Relaxed structures from a DFT study of an adlayer of atomic Al on Al-terminated Al3Ti(110)

They can include metastable forms and reference structures, such as a clean host or a free molecule. Learned potentials proposed many of the starting structures, and made any amorphous part.

A slab (Al81Ti18), relaxed in rev-vdW-DF2 with the first 48 atoms held:
99
Lattice="10.842 0 0 -2.7105 12.9145 0 0 0 25" pbc="T T F"
Al 1.355 2.152 6
Al 4.066 2.152 6
Al 6.776 2.152 6
Al 9.487 2.152 6
Al -1.355 6.457 6
Al 1.355 6.457 6
Al 4.066 6.457 6
Al 6.776 6.457 6
Al -1.355 10.762 6
Al 1.355 10.762 6
Al 4.066 10.762 6
Al 6.776 10.762 6
Al 0 0 7.355
Ti 2.711 0 7.355
Al 5.421 0 7.355
Ti 8.132 0 7.355
Ti 0 4.305 7.355
Al 2.71 4.305 7.355
Ti 5.421 4.305 7.355
Al 8.132 4.305 7.355
Al 0 8.61 7.355
Ti 2.711 8.61 7.355
Al 5.421 8.61 7.355
Ti 8.131 8.61 7.355
Al 1.355 2.152 8.71
Al 4.066 2.152 8.71
Al 6.776 2.152 8.71
Al 9.487 2.152 8.71
Al -1.355 6.457 8.71
Al 1.355 6.457 8.71
Al 4.066 6.457 8.71
Al 6.776 6.457 8.71
Al -1.355 10.762 8.71
Al 1.355 10.762 8.71
Al 4.066 10.762 8.71
Al 6.776 10.762 8.71
Ti 0 0 10.066
Al 2.711 0 10.066
Ti 5.421 0 10.066
Al 8.132 0 10.066
Al 0 4.305 10.066
Ti 2.71 4.305 10.066
Al 5.421 4.305 10.066
Ti 8.132 4.305 10.066
Ti 0 8.61 10.066
Al 2.711 8.61 10.066
Ti 5.421 8.61 10.066
Al 8.131 8.61 10.066
Al 1.355 2.15 11.415
Al 6.774 2.14 11.418
Al 9.487 2.139 11.416
Al 4.065 2.15 11.415
Al 9.486 6.447 11.416
Al 1.355 6.454 11.412
Al 4.069 6.461 11.419
Al 6.777 6.454 11.421
Al -1.352 10.748 11.397
Al 1.352 10.749 11.395
Al 4.065 10.767 11.417
Al 6.778 10.766 11.418
Al 2.709 4.318 12.7
Al 8.132 4.276 12.685
Ti 2.712 8.585 12.694
Ti 8.129 8.572 12.705
Ti 0 4.315 12.815
Ti 5.419 4.327 12.826
Al 0.004 8.59 12.774
Al 5.416 8.608 12.776
Ti 0 12.9 12.819
Ti 8.133 0.012 12.895
Al -2.699 12.861 12.904
Al 2.702 12.865 12.906
Al 6.731 2.249 14.098
Al 9.532 2.248 14.095
Al 1.367 2.281 14.109
Al 4.057 2.281 14.107
Al -1.325 6.479 14.145
Al 1.354 6.454 14.139
Al -1.346 10.574 14.094
Al 1.347 10.573 14.094
Al 4.086 10.627 14.135
Al 6.756 10.627 14.139
Al 4.059 6.469 14.152
Al 6.754 6.487 14.158
Al 8.135 4.407 15.344
Al 2.718 4.334 15.409
Al -1.314 12.824 15.446
Al 1.318 12.822 15.446
Al 2.711 8.573 15.502
Al 8.135 8.578 15.511
Al 3.967 12.874 15.621
Al 6.88 12.874 15.618
Al 0.004 8.488 15.688
Al 5.42 8.518 15.671
Al 8.135 1.984 16.456
Al -1.358 10.547 16.995
Al 1.361 10.542 16.995
Al 4.061 10.493 17.04
Al 6.781 10.491 17.044

A slab (Al81Ti18), relaxed in rev-vdW-DF2 with the first 48 atoms held:
99
Lattice="10.842 0 0 -2.7105 12.9145 0 0 0 25" pbc="T T F"
Al 1.355 2.152 6
Al 4.066 2.152 6
Al 6.776 2.152 6
Al 9.487 2.152 6
Al -1.355 6.457 6
Al 1.355 6.457 6
Al 4.066 6.457 6
Al 6.776 6.457 6
Al -1.355 10.762 6
Al 1.355 10.762 6
Al 4.066 10.762 6
Al 6.776 10.762 6
Al 0 0 7.355
Ti 2.711 0 7.355
Al 5.421 0 7.355
Ti 8.132 0 7.355
Ti 0 4.305 7.355
Al 2.71 4.305 7.355
Ti 5.421 4.305 7.355
Al 8.132 4.305 7.355
Al 0 8.61 7.355
Ti 2.711 8.61 7.355
Al 5.421 8.61 7.355
Ti 8.131 8.61 7.355
Al 1.355 2.152 8.71
Al 4.066 2.152 8.71
Al 6.776 2.152 8.71
Al 9.487 2.152 8.71
Al -1.355 6.457 8.71
Al 1.355 6.457 8.71
Al 4.066 6.457 8.71
Al 6.776 6.457 8.71
Al -1.355 10.762 8.71
Al 1.355 10.762 8.71
Al 4.066 10.762 8.71
Al 6.776 10.762 8.71
Ti 0 0 10.066
Al 2.711 0 10.066
Ti 5.421 0 10.066
Al 8.132 0 10.066
Al 0 4.305 10.066
Ti 2.71 4.305 10.066
Al 5.421 4.305 10.066
Ti 8.132 4.305 10.066
Ti 0 8.61 10.066
Al 2.711 8.61 10.066
Ti 5.421 8.61 10.066
Al 8.131 8.61 10.066
Al 1.356 10.762 11.345
Al 1.356 2.139 11.41
Al 4.061 2.147 11.403
Al 6.783 2.148 11.409
Al 9.488 2.142 11.415
Al 1.361 6.463 11.404
Al 4.066 6.47 11.41
Al 6.777 6.468 11.416
Al 9.481 6.462 11.408
Al -1.356 10.749 11.371
Al 4.068 10.775 11.371
Al 6.777 10.762 11.388
Al 8.133 4.305 12.668
Al 0.019 0.05 12.847
Al 5.406 0.076 12.834
Ti -0.004 4.299 12.772
Ti 5.428 4.311 12.773
Al 0.018 8.534 12.834
Ti 2.712 8.627 12.773
Al 5.405 8.56 12.846
Ti 0.002 12.897 12.773
Ti 8.138 0.054 12.937
Al 2.712 4.305 12.854
Ti 8.129 8.556 12.937
Al -1.342 10.737 13.997
Al 1.357 10.762 13.952
Al 4.055 10.788 13.998
Al 6.777 10.762 14.028
Al 1.381 2.299 14.089
Al 4.055 2.326 14.08
Al 6.709 2.277 14.111
Al 9.559 2.26 14.115
Al -1.287 6.332 14.109
Al 1.368 6.282 14.081
Al 4.041 6.311 14.088
Al 6.704 6.351 14.118
Al 8.127 4.305 15.302
Al 1.39 0.03 15.498
Al 4.025 0.062 15.457
Al 1.402 8.547 15.459
Al 4.037 8.58 15.497
Al 9.571 0.048 15.67
Al 6.654 0.081 15.657
Al -1.228 8.531 15.651
Al 6.698 8.561 15.674
Al 8.14 2.026 16.548
Al 8.138 6.585 16.548
Al 2.689 10.718 16.586
Al 8.158 10.721 16.58
Al 0.026 10.806 16.587
Al 5.399 10.804 16.579

A slab (Al84Ti18), relaxed in rev-vdW-DF2 with the first 48 atoms held:
102
Lattice="10.842 0 0 -2.7105 12.9145 0 0 0 25" pbc="T T F"
Al 1.355 2.152 6
Al 4.066 2.152 6
Al 6.776 2.152 6
Al 9.487 2.152 6
Al -1.355 6.457 6
Al 1.355 6.457 6
Al 4.066 6.457 6
Al 6.776 6.457 6
Al -1.355 10.762 6
Al 1.355 10.762 6
Al 4.066 10.762 6
Al 6.776 10.762 6
Al 0 0 7.355
Ti 2.711 0 7.355
Al 5.421 0 7.355
Ti 8.132 0 7.355
Ti 0 4.305 7.355
Al 2.71 4.305 7.355
Ti 5.421 4.305 7.355
Al 8.132 4.305 7.355
Al 0 8.61 7.355
Ti 2.711 8.61 7.355
Al 5.421 8.61 7.355
Ti 8.131 8.61 7.355
Al 1.355 2.152 8.71
Al 4.066 2.152 8.71
Al 6.776 2.152 8.71
Al 9.487 2.152 8.71
Al -1.355 6.457 8.71
Al 1.355 6.457 8.71
Al 4.066 6.457 8.71
Al 6.776 6.457 8.71
Al -1.355 10.762 8.71
Al 1.355 10.762 8.71
Al 4.066 10.762 8.71
Al 6.776 10.762 8.71
Ti 0 0 10.066
Al 2.711 0 10.066
Ti 5.421 0 10.066
Al 8.132 0 10.066
Al 0 4.305 10.066
Ti 2.71 4.305 10.066
Al 5.421 4.305 10.066
Ti 8.132 4.305 10.066
Ti 0 8.61 10.066
Al 2.711 8.61 10.066
Ti 5.421 8.61 10.066
Al 8.131 8.61 10.066
Al 6.77 2.139 11.375
Al 1.362 2.166 11.376
Al 4.066 2.152 11.365
Al 9.487 2.152 11.406
Al 9.481 6.444 11.376
Al 1.355 6.457 11.406
Al 4.072 6.471 11.376
Al 6.776 6.457 11.365
Al 1.349 10.748 11.376
Al -1.355 10.762 11.364
Al 4.066 10.762 11.405
Al 6.783 10.776 11.376
Al 0.012 0.042 12.808
Ti 2.711 -0.001 12.843
Al 2.722 4.346 12.807
Ti 5.422 4.305 12.843
Al 8.122 4.263 12.809
Al -0.009 8.568 12.809
Ti 8.132 8.609 12.843
Al 5.433 8.651 12.807
Al 2.701 12.872 12.809
Ti 8.132 0 12.859
Ti 0 4.305 12.859
Ti 2.711 8.61 12.859
Al 6.77 2.046 14.022
Al 4.067 2.152 13.991
Al 1.364 2.261 14.024
Al 9.48 6.351 14.023
Al 6.777 6.457 13.991
Al 4.075 6.565 14.023
Al 1.349 10.655 14.024
Al -1.354 10.762 13.991
Al 6.785 10.871 14.024
Al 9.488 2.151 14.094
Al 1.357 6.455 14.094
Al 4.068 10.76 14.093
Al 1.329 0.088 15.531
Al 6.803 4.217 15.532
Al 4.038 4.393 15.531
Al -1.329 8.522 15.531
Al 6.748 8.698 15.532
Al 1.382 12.826 15.532
Al 9.428 0.092 15.817
Al 9.546 4.214 15.809
Al 1.295 4.397 15.816
Al 1.413 8.517 15.811
Al 4.004 8.699 15.813
Al 4.126 12.825 15.807
Al 5.415 2.121 16.552
Al 2.719 2.184 16.553
Al 8.125 6.426 16.553
Al 5.429 6.488 16.553
Al -0.006 10.73 16.552
Al 8.14 10.793 16.553

A slab (Al84Ti18), relaxed in rev-vdW-DF2 with the first 48 atoms held:
102
Lattice="10.842 0 0 -2.7105 12.9145 0 0 0 25" pbc="T T F"
Al 1.355 2.152 6
Al 4.066 2.152 6
Al 6.776 2.152 6
Al 9.487 2.152 6
Al -1.355 6.457 6
Al 1.355 6.457 6
Al 4.066 6.457 6
Al 6.776 6.457 6
Al -1.355 10.762 6
Al 1.355 10.762 6
Al 4.066 10.762 6
Al 6.776 10.762 6
Al 0 0 7.355
Ti 2.711 0 7.355
Al 5.421 0 7.355
Ti 8.132 0 7.355
Ti 0 4.305 7.355
Al 2.71 4.305 7.355
Ti 5.421 4.305 7.355
Al 8.132 4.305 7.355
Al 0 8.61 7.355
Ti 2.711 8.61 7.355
Al 5.421 8.61 7.355
Ti 8.131 8.61 7.355
Al 1.355 2.152 8.71
Al 4.066 2.152 8.71
Al 6.776 2.152 8.71
Al 9.487 2.152 8.71
Al -1.355 6.457 8.71
Al 1.355 6.457 8.71
Al 4.066 6.457 8.71
Al 6.776 6.457 8.71
Al -1.355 10.762 8.71
Al 1.355 10.762 8.71
Al 4.066 10.762 8.71
Al 6.776 10.762 8.71
Ti 0 0 10.066
Al 2.711 0 10.066
Ti 5.421 0 10.066
Al 8.132 0 10.066
Al 0 4.305 10.066
Ti 2.71 4.305 10.066
Al 5.421 4.305 10.066
Ti 8.132 4.305 10.066
Ti 0 8.61 10.066
Al 2.711 8.61 10.066
Ti 5.421 8.61 10.066
Al 8.131 8.61 10.066
Al 1.354 2.148 11.407
Al 4.069 2.161 11.425
Al 6.771 2.161 11.423
Al 9.488 2.151 11.405
Al 4.072 6.449 11.423
Al 6.773 6.449 11.425
Al -1.354 6.462 11.407
Al 1.354 6.459 11.405
Al -1.355 10.762 11.39
Al 1.358 10.761 11.393
Al 4.066 10.762 11.393
Al 6.774 10.764 11.393
Ti 2.717 8.613 12.713
Ti 8.123 8.632 12.72
Ti 0.01 12.892 12.72
Ti 5.415 12.912 12.713
Ti 0 4.304 12.784
Al 0 8.648 12.79
Al 5.42 8.666 12.793
Al 2.712 12.859 12.794
Al 8.133 12.876 12.79
Al 2.692 4.307 12.904
Al 8.151 4.303 12.904
Ti 5.421 4.305 12.975
Al 1.346 2.011 14.093
Al 4.051 1.995 14.108
Al 6.794 2.007 14.107
Al 9.5 2.021 14.087
Al -1.346 6.599 14.094
Al 1.343 6.589 14.087
Al 4.048 6.602 14.107
Al 6.791 6.614 14.108
Al 1.353 10.73 14.115
Al -1.355 10.761 14.112
Al 4.066 10.762 14.111
Al 6.779 10.794 14.115
Al 1.276 4.302 15.515
Al 9.567 4.308 15.517
Al 2.708 8.744 15.526
Al 8.147 8.762 15.521
Al -0.015 12.76 15.521
Al 5.424 12.78 15.526
Al 3.843 4.299 15.62
Al 7 4.309 15.62
Al 5.436 8.811 15.635
Al 2.695 12.712 15.636
Al 0.001 8.627 15.658
Al 8.13 12.895 15.658
Al 5.428 2.348 16.482
Al 5.415 6.26 16.482
Al 1.339 10.729 17.012
Al -1.355 10.761 17.002
Al 4.066 10.761 17.017
Al 6.792 10.792 17.012

A slab (Al84Ti18), relaxed in rev-vdW-DF2 with the first 48 atoms held:
102
Lattice="10.842 0 0 -2.7105 12.9145 0 0 0 25" pbc="T T F"
Al 1.355 2.152 6
Al 4.066 2.152 6
Al 6.776 2.152 6
Al 9.487 2.152 6
Al -1.355 6.457 6
Al 1.355 6.457 6
Al 4.066 6.457 6
Al 6.776 6.457 6
Al -1.355 10.762 6
Al 1.355 10.762 6
Al 4.066 10.762 6
Al 6.776 10.762 6
Al 0 0 7.355
Ti 2.711 0 7.355
Al 5.421 0 7.355
Ti 8.132 0 7.355
Ti 0 4.305 7.355
Al 2.71 4.305 7.355
Ti 5.421 4.305 7.355
Al 8.132 4.305 7.355
Al 0 8.61 7.355
Ti 2.711 8.61 7.355
Al 5.421 8.61 7.355
Ti 8.131 8.61 7.355
Al 1.355 2.152 8.71
Al 4.066 2.152 8.71
Al 6.776 2.152 8.71
Al 9.487 2.152 8.71
Al -1.355 6.457 8.71
Al 1.355 6.457 8.71
Al 4.066 6.457 8.71
Al 6.776 6.457 8.71
Al -1.355 10.762 8.71
Al 1.355 10.762 8.71
Al 4.066 10.762 8.71
Al 6.776 10.762 8.71
Ti 0 0 10.066
Al 2.711 0 10.066
Ti 5.421 0 10.066
Al 8.132 0 10.066
Al 0 4.305 10.066
Ti 2.71 4.305 10.066
Al 5.421 4.305 10.066
Ti 8.132 4.305 10.066
Ti 0 8.61 10.066
Al 2.711 8.61 10.066
Ti 5.421 8.61 10.066
Al 8.131 8.61 10.066
Al 1.354 2.143 11.412
Al 4.069 2.14 11.415
Al 6.774 2.141 11.413
Al 9.487 2.142 11.411
Al -1.352 6.463 11.398
Al 1.355 6.463 11.394
Al 4.066 6.455 11.407
Al 6.776 6.455 11.41
Al -1.348 10.761 11.414
Al 1.354 10.762 11.416
Al 4.066 10.767 11.415
Al 6.773 10.765 11.408
Al 2.714 4.303 12.698
Al 8.13 4.308 12.7
Ti 2.713 8.581 12.713
Ti 8.128 8.578 12.702
Ti 0.002 4.347 12.761
Ti 5.422 4.311 12.844
Al 0.005 8.581 12.763
Al 5.416 8.601 12.751
Ti 0.01 12.911 12.882
Al 2.713 12.866 12.887
Ti 5.417 12.911 12.871
Al 8.136 12.871 12.882
Al 1.342 2.291 14.105
Al 4.085 2.26 14.103
Al 6.768 2.258 14.098
Al 9.506 2.29 14.097
Al -1.349 6.488 14.1
Al 1.358 6.492 14.087
Al 4.078 6.499 14.112
Al 6.752 6.49 14.12
Al -1.36 10.523 14.132
Al 6.787 10.545 14.12
Al 1.359 10.583 14.136
Al 4.065 10.611 14.128
Al 2.814 4.474 15.412
Al 8.041 4.473 15.417
Al -1.353 12.813 15.441
Al 6.799 12.829 15.435
Al 6.761 0.002 15.562
Al 0.007 4.434 15.603
Al 8.136 8.418 15.575
Al 2.692 8.46 15.607
Al 1.381 12.898 15.557
Al 0.003 8.289 15.739
Al 5.4 8.416 15.652
Al 2.716 2.059 16.617
Al 8.157 2.068 16.626
Al 0.018 1.972 16.711
Al 0.015 10.777 16.813
Al 8.146 10.818 16.826
Al 2.733 10.877 16.844
Al 5.446 10.856 16.86

A slab (Al84Ti18), relaxed in rev-vdW-DF2 with the first 48 atoms held:
102
Lattice="10.842 0 0 -2.7105 12.9145 0 0 0 25" pbc="T T F"
Al 1.355 2.152 6
Al 4.066 2.152 6
Al 6.776 2.152 6
Al 9.487 2.152 6
Al -1.355 6.457 6
Al 1.355 6.457 6
Al 4.066 6.457 6
Al 6.776 6.457 6
Al -1.355 10.762 6
Al 1.355 10.762 6
Al 4.066 10.762 6
Al 6.776 10.762 6
Al 0 0 7.355
Ti 2.711 0 7.355
Al 5.421 0 7.355
Ti 8.132 0 7.355
Ti 0 4.305 7.355
Al 2.71 4.305 7.355
Ti 5.421 4.305 7.355
Al 8.132 4.305 7.355
Al 0 8.61 7.355
Ti 2.711 8.61 7.355
Al 5.421 8.61 7.355
Ti 8.131 8.61 7.355
Al 1.355 2.152 8.71
Al 4.066 2.152 8.71
Al 6.776 2.152 8.71
Al 9.487 2.152 8.71
Al -1.355 6.457 8.71
Al 1.355 6.457 8.71
Al 4.066 6.457 8.71
Al 6.776 6.457 8.71
Al -1.355 10.762 8.71
Al 1.355 10.762 8.71
Al 4.066 10.762 8.71
Al 6.776 10.762 8.71
Ti 0 0 10.066
Al 2.711 0 10.066
Ti 5.421 0 10.066
Al 8.132 0 10.066
Al 0 4.305 10.066
Ti 2.71 4.305 10.066
Al 5.421 4.305 10.066
Ti 8.132 4.305 10.066
Ti 0 8.61 10.066
Al 2.711 8.61 10.066
Ti 5.421 8.61 10.066
Al 8.131 8.61 10.066
Al 1.359 2.15 11.414
Al 4.066 2.153 11.399
Al 6.777 2.152 11.41
Al 9.485 2.153 11.399
Al -1.355 6.458 11.408
Al 1.355 6.454 11.402
Al 4.062 6.456 11.411
Al 6.78 6.459 11.407
Al -1.355 10.766 11.414
Al 1.356 10.772 11.413
Al 4.063 10.772 11.422
Al 6.78 10.768 11.415
Ti -0.003 4.315 12.679
Ti 5.421 4.337 12.684
Ti 2.711 8.579 12.718
Al 2.703 4.337 12.774
Al 8.129 4.319 12.784
Al 0.013 8.58 12.771
Al 5.417 8.576 12.755
Ti 8.139 8.598 12.754
Al 0.003 0.037 12.918
Ti 2.712 0.002 12.874
Al 5.429 0.042 12.914
Ti 8.137 0.003 12.869
Al 1.379 2.312 14.139
Al 6.776 2.339 14.13
Al 9.472 2.332 14.102
Al 4.052 2.399 14.098
Al 1.348 6.419 14.117
Al 6.774 6.444 14.126
Al 9.474 6.414 14.124
Al 4.055 6.471 14.142
Al -1.351 10.622 14.099
Al 1.382 10.626 14.093
Al 4.079 10.641 14.115
Al 6.766 10.626 14.099
Al 9.492 0.087 15.484
Al 4.036 0.201 15.458
Al -0.008 4.354 15.489
Al 5.419 4.389 15.49
Al 1.294 0.057 15.597
Al 6.843 0.102 15.55
Al -0.059 8.363 15.622
Al 2.683 8.503 15.599
Al 5.43 8.534 15.581
Al 2.7 4.502 15.704
Al 8.13 4.48 15.716
Al 8.097 8.452 15.663
Al 0.059 10.96 16.553
Al 2.748 11.021 16.631
Al 9.487 2.415 16.99
Al 1.363 2.468 17.018
Al 4.068 2.489 16.999
Al 6.764 2.461 17.01

A slab (Al87Ti18), relaxed in rev-vdW-DF2 with the first 48 atoms held:
105
Lattice="10.842 0 0 -2.7105 12.9145 0 0 0 25" pbc="T T F"
Al 1.355 2.152 6
Al 4.066 2.152 6
Al 6.776 2.152 6
Al 9.487 2.152 6
Al -1.355 6.457 6
Al 1.355 6.457 6
Al 4.066 6.457 6
Al 6.776 6.457 6
Al -1.355 10.762 6
Al 1.355 10.762 6
Al 4.066 10.762 6
Al 6.776 10.762 6
Al 0 0 7.355
Ti 2.711 0 7.355
Al 5.421 0 7.355
Ti 8.132 0 7.355
Ti 0 4.305 7.355
Al 2.71 4.305 7.355
Ti 5.421 4.305 7.355
Al 8.132 4.305 7.355
Al 0 8.61 7.355
Ti 2.711 8.61 7.355
Al 5.421 8.61 7.355
Ti 8.131 8.61 7.355
Al 1.355 2.152 8.71
Al 4.066 2.152 8.71
Al 6.776 2.152 8.71
Al 9.487 2.152 8.71
Al -1.355 6.457 8.71
Al 1.355 6.457 8.71
Al 4.066 6.457 8.71
Al 6.776 6.457 8.71
Al -1.355 10.762 8.71
Al 1.355 10.762 8.71
Al 4.066 10.762 8.71
Al 6.776 10.762 8.71
Ti 0 0 10.066
Al 2.711 0 10.066
Ti 5.421 0 10.066
Al 8.132 0 10.066
Al 0 4.305 10.066
Ti 2.71 4.305 10.066
Al 5.421 4.305 10.066
Ti 8.132 4.305 10.066
Ti 0 8.61 10.066
Al 2.711 8.61 10.066
Ti 5.421 8.61 10.066
Al 8.131 8.61 10.066
Al 4.064 2.148 11.399
Al 6.772 2.147 11.408
Al 1.35 2.159 11.415
Al 9.485 2.155 11.404
Al 4.075 6.45 11.427
Al 1.366 6.455 11.391
Al 6.792 6.456 11.437
Al -1.36 10.764 11.402
Al 1.35 10.762 11.403
Al 4.064 10.756 11.401
Al 6.776 10.762 11.404
Al -1.34 6.455 11.457
Ti 2.689 0 12.706
Ti 5.439 4.301 12.74
Ti 2.718 8.604 12.721
Ti 8.145 8.601 12.736
Ti 5.4 12.894 12.707
Ti 0.027 4.319 12.813
Al 2.737 4.27 12.83
Al 8.157 4.274 12.834
Al 0.007 8.642 12.801
Al 5.431 8.625 12.8
Al 8.119 12.899 12.847
Al 2.691 12.899 12.855
Al 1.403 6.534 14.027
Al 9.404 2.018 14.112
Al 4.003 2.075 14.108
Al 6.701 2.096 14.126
Al -1.389 10.797 14.115
Al 1.317 10.78 14.131
Al 4.018 10.75 14.119
Al 6.733 10.775 14.119
Al 1.294 2.109 14.151
Al -1.351 6.437 14.236
Al 4.075 6.45 14.151
Al 6.766 6.477 14.169
Al 5.048 4.155 15.509
Al 2.566 8.661 15.524
Al 7.99 8.726 15.5
Al 5.329 12.832 15.503
Al -0.07 12.873 15.508
Al -0.39 3.93 15.611
Al 7.741 4.244 15.595
Al 2.33 4.374 15.635
Al 5.273 8.588 15.612
Al -0.169 8.731 15.588
Al 8.055 12.797 15.741
Al 2.626 12.853 15.767
Al 0.403 6.267 16.525
Al 3.88 2.09 16.941
Al 9.308 1.911 17.016
Al 1.202 1.981 16.992
Al 6.6 2.09 16.976
Al -1.441 10.725 16.996
Al 1.262 10.734 16.978
Al 3.979 10.715 16.977
Al 6.665 10.696 16.992

A slab (Al87Ti18), relaxed in rev-vdW-DF2 with the first 48 atoms held:
105
Lattice="10.842 0 0 -2.7105 12.9145 0 0 0 25" pbc="T T F"
Al 1.355 2.152 6
Al 4.066 2.152 6
Al 6.776 2.152 6
Al 9.487 2.152 6
Al -1.355 6.457 6
Al 1.355 6.457 6
Al 4.066 6.457 6
Al 6.776 6.457 6
Al -1.355 10.762 6
Al 1.355 10.762 6
Al 4.066 10.762 6
Al 6.776 10.762 6
Al 0 0 7.355
Ti 2.711 0 7.355
Al 5.421 0 7.355
Ti 8.132 0 7.355
Ti 0 4.305 7.355
Al 2.71 4.305 7.355
Ti 5.421 4.305 7.355
Al 8.132 4.305 7.355
Al 0 8.61 7.355
Ti 2.711 8.61 7.355
Al 5.421 8.61 7.355
Ti 8.131 8.61 7.355
Al 1.355 2.152 8.71
Al 4.066 2.152 8.71
Al 6.776 2.152 8.71
Al 9.487 2.152 8.71
Al -1.355 6.457 8.71
Al 1.355 6.457 8.71
Al 4.066 6.457 8.71
Al 6.776 6.457 8.71
Al -1.355 10.762 8.71
Al 1.355 10.762 8.71
Al 4.066 10.762 8.71
Al 6.776 10.762 8.71
Ti 0 0 10.066
Al 2.711 0 10.066
Ti 5.421 0 10.066
Al 8.132 0 10.066
Al 0 4.305 10.066
Ti 2.71 4.305 10.066
Al 5.421 4.305 10.066
Ti 8.132 4.305 10.066
Ti 0 8.61 10.066
Al 2.711 8.61 10.066
Ti 5.421 8.61 10.066
Al 8.131 8.61 10.066
Al 1.356 2.147 11.397
Al 4.069 2.154 11.416
Al 6.775 2.151 11.403
Al 9.488 2.154 11.405
Al 1.344 6.449 11.427
Al 4.056 6.456 11.379
Al 9.472 6.459 11.432
Al -1.354 10.76 11.402
Al 1.359 10.761 11.408
Al 4.072 10.764 11.409
Al 6.781 10.762 11.399
Al 6.764 6.454 11.46
Ti -0.016 4.306 12.731
Ti 2.696 8.599 12.736
Ti 0.024 12.908 12.71
Ti 5.443 12.91 12.704
Al 0.021 0.004 12.845
Al 2.687 4.269 12.819
Ti 5.399 4.311 12.796
Al 8.11 4.271 12.827
Al -0.023 8.628 12.809
Al 5.409 8.64 12.804
Ti 8.11 8.602 12.753
Al 2.729 12.895 12.859
Al 4.021 6.502 14.001
Al 1.416 2.096 14.111
Al 4.124 2.11 14.149
Al 6.848 2.051 14.119
Al 9.549 2.111 14.122
Al -1.295 10.822 14.113
Al 1.413 10.757 14.138
Al 4.118 10.759 14.135
Al 6.837 10.817 14.11
Al 1.346 6.431 14.151
Al 6.768 6.426 14.244
Al -1.352 6.467 14.162
Al 0.3 4.166 15.503
Al 8.408 8.782 15.51
Al 0.086 12.895 15.508
Al 5.503 12.866 15.5
Al 5.739 3.986 15.618
Al 8.441 4.249 15.601
Al 3.027 4.359 15.631
Al 0.267 8.587 15.609
Al 2.987 8.566 15.565
Al 5.752 8.755 15.578
Al 2.792 12.804 15.764
Al -2.62 12.909 15.755
Al 4.956 6.361 16.527
Al 4.202 2.007 16.993
Al 6.937 1.969 17.003
Al 1.522 2.12 16.956
Al 9.636 2.117 16.972
Al 1.492 10.678 16.986
Al 4.226 10.711 16.977
Al -1.197 10.792 16.979
Al 6.928 10.803 17.003

A slab (Al87Ti18), relaxed in rev-vdW-DF2 with the first 48 atoms held:
105
Lattice="10.842 0 0 -2.7105 12.9145 0 0 0 25" pbc="T T F"
Al 1.355 2.152 6
Al 4.066 2.152 6
Al 6.776 2.152 6
Al 9.487 2.152 6
Al -1.355 6.457 6
Al 1.355 6.457 6
Al 4.066 6.457 6
Al 6.776 6.457 6
Al -1.355 10.762 6
Al 1.355 10.762 6
Al 4.066 10.762 6
Al 6.776 10.762 6
Al 0 0 7.355
Ti 2.711 0 7.355
Al 5.421 0 7.355
Ti 8.132 0 7.355
Ti 0 4.305 7.355
Al 2.71 4.305 7.355
Ti 5.421 4.305 7.355
Al 8.132 4.305 7.355
Al 0 8.61 7.355
Ti 2.711 8.61 7.355
Al 5.421 8.61 7.355
Ti 8.131 8.61 7.355
Al 1.355 2.152 8.71
Al 4.066 2.152 8.71
Al 6.776 2.152 8.71
Al 9.487 2.152 8.71
Al -1.355 6.457 8.71
Al 1.355 6.457 8.71
Al 4.066 6.457 8.71
Al 6.776 6.457 8.71
Al -1.355 10.762 8.71
Al 1.355 10.762 8.71
Al 4.066 10.762 8.71
Al 6.776 10.762 8.71
Ti 0 0 10.066
Al 2.711 0 10.066
Ti 5.421 0 10.066
Al 8.132 0 10.066
Al 0 4.305 10.066
Ti 2.71 4.305 10.066
Al 5.421 4.305 10.066
Ti 8.132 4.305 10.066
Ti 0 8.61 10.066
Al 2.711 8.61 10.066
Ti 5.421 8.61 10.066
Al 8.131 8.61 10.066
Al 6.776 2.148 11.423
Al 1.352 2.161 11.412
Al 4.063 2.154 11.404
Al 9.489 2.156 11.412
Al -1.353 6.459 11.427
Al 1.357 6.461 11.416
Al 4.066 6.453 11.412
Al 6.775 6.456 11.405
Al -1.356 10.765 11.388
Al 1.356 10.763 11.387
Al 4.073 10.762 11.391
Al 6.779 10.763 11.393
Ti 2.718 8.646 12.718
Ti 8.129 8.626 12.715
Ti -0.003 12.891 12.71
Ti 5.44 12.908 12.729
Ti 5.421 4.279 12.822
Al -0.001 8.685 12.78
Al 5.423 8.655 12.807
Al 2.712 12.845 12.782
Al -2.698 12.871 12.796
Ti -0.003 4.334 12.914
Al 2.715 4.309 12.857
Al 8.128 4.321 12.86
Al 1.367 2.02 14.097
Al 4.072 1.962 14.075
Al 6.765 1.95 14.117
Al 9.493 2.015 14.099
Al -1.341 6.615 14.136
Al 4.066 6.6 14.111
Al 6.77 6.604 14.098
Al 1.357 6.681 14.107
Al -1.352 10.739 14.107
Al 1.356 10.769 14.115
Al 4.067 10.783 14.118
Al 6.779 10.75 14.107
Al 4.12 4.24 15.434
Al 6.769 4.277 15.392
Al 1.346 4.408 15.447
Al 8.143 8.774 15.547
Al -0.004 12.695 15.542
Al 5.404 12.742 15.536
Al 9.452 4.287 15.576
Al 0.004 8.711 15.628
Al 2.699 8.817 15.554
Al 8.117 12.691 15.639
Al 5.41 8.815 15.673
Al 2.71 12.856 15.657
Al 0.062 2.308 16.613
Al 2.775 2.252 16.657
Al 2.71 6.348 16.721
Al 5.414 6.279 16.741
Al 8.101 6.314 16.739
Al -1.345 10.719 17.023
Al 1.354 10.774 17.015
Al 4.048 10.818 17.024
Al 6.772 10.771 17.041
